Relaxed structures: InAs/In0.5625Ga0.4375As0.125P0.5625Sb0.3125 on GaSb(001)

Each layer is strained to the substrate's lattice, and an alloy is one quasirandom cell.

Bulk In0.5625Ga0.4375As0.125P0.5625Sb0.3125, strained in its (001) plane (2 As, 7 Ga, 9 In, 9 P and 5 Sb atoms), relaxed in r2SCAN+rVV10:
32
Lattice="8.6394 0 0 0 8.6394 0 0 0 11.4192" pbc="T T T"
In 4.427 8.598 0.746
In 4.372 4.363 0.825
Ga 8.524 0.041 0.922
In 8.613 4.281 0.975
P 2.199 4.438 2.234
As 2.091 8.533 2.153
P 6.537 0 2.272
P 6.455 4.323 2.342
In 2.244 2.207 3.526
Ga 6.399 2.154 3.472
Ga 6.491 6.481 3.533
Ga 2.135 6.431 3.553
P 4.34 6.47 4.695
P 4.46 2.193 4.795
P 8.592 6.437 4.881
Sb 8.507 2.175 5.03
In 4.364 8.627 6.073
In 4.473 4.363 6.211
Ga 8.586 8.423 6.255
Ga 8.453 4.509 6.388
Sb 2.096 4.324 7.725
Sb 2.123 8.634 7.692
P 6.516 4.441 7.829
Sb 6.5 8.531 7.823
In 6.48 2.288 9.328
Ga 6.37 6.345 9.272
In 2.318 6.491 9.408
In 2.156 2.145 9.459
P 4.489 6.44 10.728
P 4.351 2.19 10.817
Sb 8.524 6.546 10.797
As 8.602 2.088 10.947

A superlattice of the two layers (27 As, 11 Ga, 37 In, 15 P and 6 Sb atoms), relaxed in r2SCAN:
96
Lattice="8.6394 0 0 0 8.6394 0 0 0 35.3325" pbc="T T T"
In 4.362 4.36 0.606
In 4.354 8.595 0.636
In 8.639 4.485 0.727
In 0.007 8.468 0.724
As 2.209 4.353 2.172
As 6.466 4.37 2.219
As 2.201 8.604 2.189
As 6.474 8.587 2.222
In 2.168 2.162 3.682
In 6.489 2.158 3.691
In 2.205 6.475 3.752
In 6.453 6.478 3.794
As 0.011 2.16 5.226
As 4.325 2.159 5.229
As 0.019 6.478 5.256
As 4.317 6.48 5.323
In 0.007 0.006 6.778
In 4.319 0.023 6.801
In 0.006 4.313 6.776
In 4.319 4.296 6.799
As 2.158 0.007 8.323
As 6.486 0.006 8.318
As 2.157 4.314 8.317
As 6.487 4.315 8.311
In 6.478 2.165 9.849
In 2.159 6.477 9.846
In 6.476 6.476 9.845
In 2.157 2.164 9.85
As 4.314 2.174 11.379
As 8.638 2.166 11.366
As 4.316 6.469 11.385
As 8.637 6.478 11.374
In 4.311 0.007 12.893
In 8.633 0.011 12.888
In 4.305 4.317 12.94
In 8.637 4.313 12.902
As 2.148 0.014 14.415
As 6.474 0.023 14.407
As 6.492 4.303 14.443
As 2.128 4.312 14.47
In 6.504 6.498 15.912
In 2.127 2.136 15.996
In 6.485 2.147 15.989
In 2.107 6.509 15.955
As 4.324 6.482 17.377
As 4.307 2.171 17.501
As 8.601 6.588 17.511
As 8.622 2.057 17.569
In 4.356 8.589 18.94
In 8.605 4.348 18.951
In 4.33 4.387 18.959
Ga 8.559 8.616 18.972
P 2.14 4.446 20.337
As 2.044 8.53 20.328
P 6.558 8.614 20.343
P 6.475 4.345 20.396
Ga 6.426 2.158 21.547
Ga 6.501 6.477 21.647
In 2.206 2.225 21.656
Ga 2.108 6.42 21.695
P 4.339 6.463 22.82
P 4.466 2.197 22.878
P 8.577 6.434 23.037
Sb 8.488 2.18 23.177
In 4.366 8.635 24.198
In 4.474 4.353 24.346
Ga 8.58 8.425 24.409
Ga 8.443 4.507 24.543
Sb 2.126 8.636 25.846
Sb 2.094 4.319 25.879
P 6.51 4.437 25.986
Sb 6.494 8.532 25.98
Ga 6.375 6.341 27.437
In 6.488 2.289 27.498
In 2.152 2.146 27.633
In 2.309 6.488 27.575
P 4.493 6.434 28.888
P 4.358 2.195 28.983
Sb 8.519 6.533 29.002
As 8.601 2.097 29.148
In 4.445 8.595 30.32
In 4.38 4.364 30.422
Ga 8.519 0.044 30.548
In 8.613 4.277 30.641
As 2.129 8.522 31.719
P 6.512 0.005 31.909
P 2.237 4.433 31.872
P 6.425 4.312 32.003
In 2.329 2.164 33.12
Ga 6.347 2.143 33.166
Ga 2.187 6.46 33.172
Ga 6.474 6.487 33.21
P 0.013 6.475 34.435
P 4.33 6.496 34.446
P 4.435 2.14 34.574
Sb 8.574 2.157 34.552
